Relaxed structures: Fm-3m NaBr(110) on I-42m Cu2HgSiTe4(110)

2 cells of NaBr(110) on 1 of Cu2HgSiTe4(110), with [1-12] along [1-11]; the film is strained by +3.9% and +0.1% in the plane and −1.8% along its normal. The learned potential PET-MAD placed the film on the substrate, for up to three pairs of terminations. DFT then relaxed up to 6 Å on each side of the interface, with the rest of the substrate held and the rest of the film rigid, and the same atoms of each slab alone.

The interface (18 Br, 12 Cu, 6 Hg, 18 Na, 6 Si and 24 Te atoms), relaxed in r2SCAN+rVV10:
84
Lattice="7.3147 0 0 -2.1922 6.9785 0 0 0 57.6" pbc="T T F"
Te 6.48 0.96 6.533
Cu 4.273 0.499 7.384
Te 5.495 4.478 8.499
Si 7.286 0.018 8.654
Te 2.431 0.739 8.951
Hg 3.092 3.498 9.315
Te 6.084 0.94 10.736
Cu 6.084 3.532 10.828
Cu 1.551 6.949 11.013
Te 1.226 4.424 11.17
Hg 0 0 13.122
Te 2.676 0.945 13.122
Si 2.561 3.489 13.122
Te 5.023 4.142 13.122
Te 1.273 4.435 15.105
Cu 3.657 0 15.286
Cu -1.096 3.489 15.286
Te 6.027 0.945 15.467
Si 0 0 17.45
Te 2.461 0.653 17.45
Hg 2.561 3.489 17.45
Te 5.237 4.435 17.45
Te 6.027 0.945 19.433
Cu 3.657 0 19.614
Cu -1.096 3.489 19.614
Te 1.273 4.435 19.796
Hg 0 0 21.779
Te 2.676 0.945 21.779
Si 2.561 3.489 21.779
Te 5.023 4.142 21.779
Te 1.273 4.435 23.761
Cu 3.657 0 23.943
Cu -1.096 3.489 23.943
Te 6.027 0.945 24.124
Si 0 0 26.107
Te 2.461 0.653 26.107
Hg 2.561 3.489 26.107
Te 5.237 4.435 26.107
Te 5.973 0.952 28.047
Cu -1.039 3.486 28.242
Cu 3.522 0.057 28.391
Te 1.319 4.445 28.439
Hg -1.749 6.898 29.905
Si 2.562 3.519 30.446
Te 5.079 4.162 30.393
Te 2.834 0.981 30.684
Te 1.552 4.607 32.423
Cu -0.912 4.255 32.476
Br 3.038 0.745 34.747
Br 5.541 4.272 34.7
Na 0.826 2.521 34.758
Na 3.138 5.998 34.793
Br 6.698 0.785 36.669
Na 4.271 2.453 36.697
Na -0.416 6.032 36.693
Br 1.936 4.259 36.788
Br 5.58 4.258 38.746
Br 3.022 0.767 38.811
Na 0.639 2.511 38.794
Na 3.217 6.015 38.794
Br 6.678 0.771 40.83
Na 4.301 2.516 40.83
Br 1.924 4.26 40.83
Na -0.453 6.005 40.83
Br 3.02 0.771 42.876
Na 0.643 2.516 42.876
Br 5.581 4.26 42.876
Na 3.205 6.005 42.876
Br 6.678 0.771 44.922
Na 4.301 2.516 44.922
Br 1.924 4.26 44.922
Na -0.453 6.005 44.922
Na 0.645 2.515 46.939
Na 3.206 6.004 46.939
Br 3.023 0.768 46.981
Br 5.585 4.258 46.981
Br 6.687 0.768 48.987
Br 1.934 4.257 48.987
Na 4.314 2.517 49.117
Na -0.439 6.006 49.117
Na 0.654 2.511 50.853
Na 3.216 6.001 50.853
Br 3.034 0.768 51.083
Br 5.595 4.257 51.083

The strained slab of Fm-3m NaBr(110) alone (18 Br and 18 Na atoms), relaxed in r2SCAN+rVV10:
36
Lattice="7.3147 0 0 -2.1922 6.9785 0 0 0 30.24" pbc="T T F"
Br 3.015 0.77 6.914
Br 5.576 4.26 6.914
Na 0.637 2.517 7.14
Na 3.198 6.006 7.14
Na 4.293 2.518 8.878
Na -0.46 6.007 8.878
Br 6.669 0.773 9.008
Br 1.916 4.262 9.008
Br 3.008 0.773 11.017
Br 5.57 4.263 11.017
Na 0.632 2.519 11.053
Na 3.194 6.008 11.053
Br 6.663 0.775 13.073
Na 4.286 2.519 13.073
Br 1.909 4.264 13.073
Na -0.468 6.009 13.073
Br 3.005 0.775 15.119
Na 0.629 2.519 15.119
Br 5.567 4.264 15.119
Na 3.19 6.009 15.119
Br 6.663 0.775 17.165
Na 4.286 2.519 17.165
Br 1.909 4.264 17.165
Na -0.468 6.009 17.165
Br 3.008 0.772 19.224
Na 0.63 2.519 19.182
Br 5.57 4.261 19.224
Na 3.192 6.008 19.182
Br 6.672 0.772 21.231
Br 1.919 4.261 21.231
Na 4.299 2.521 21.36
Na -0.454 6.01 21.36
Na 0.639 2.515 23.097
Na 3.201 6.004 23.097
Br 3.019 0.771 23.327
Br 5.58 4.261 23.327
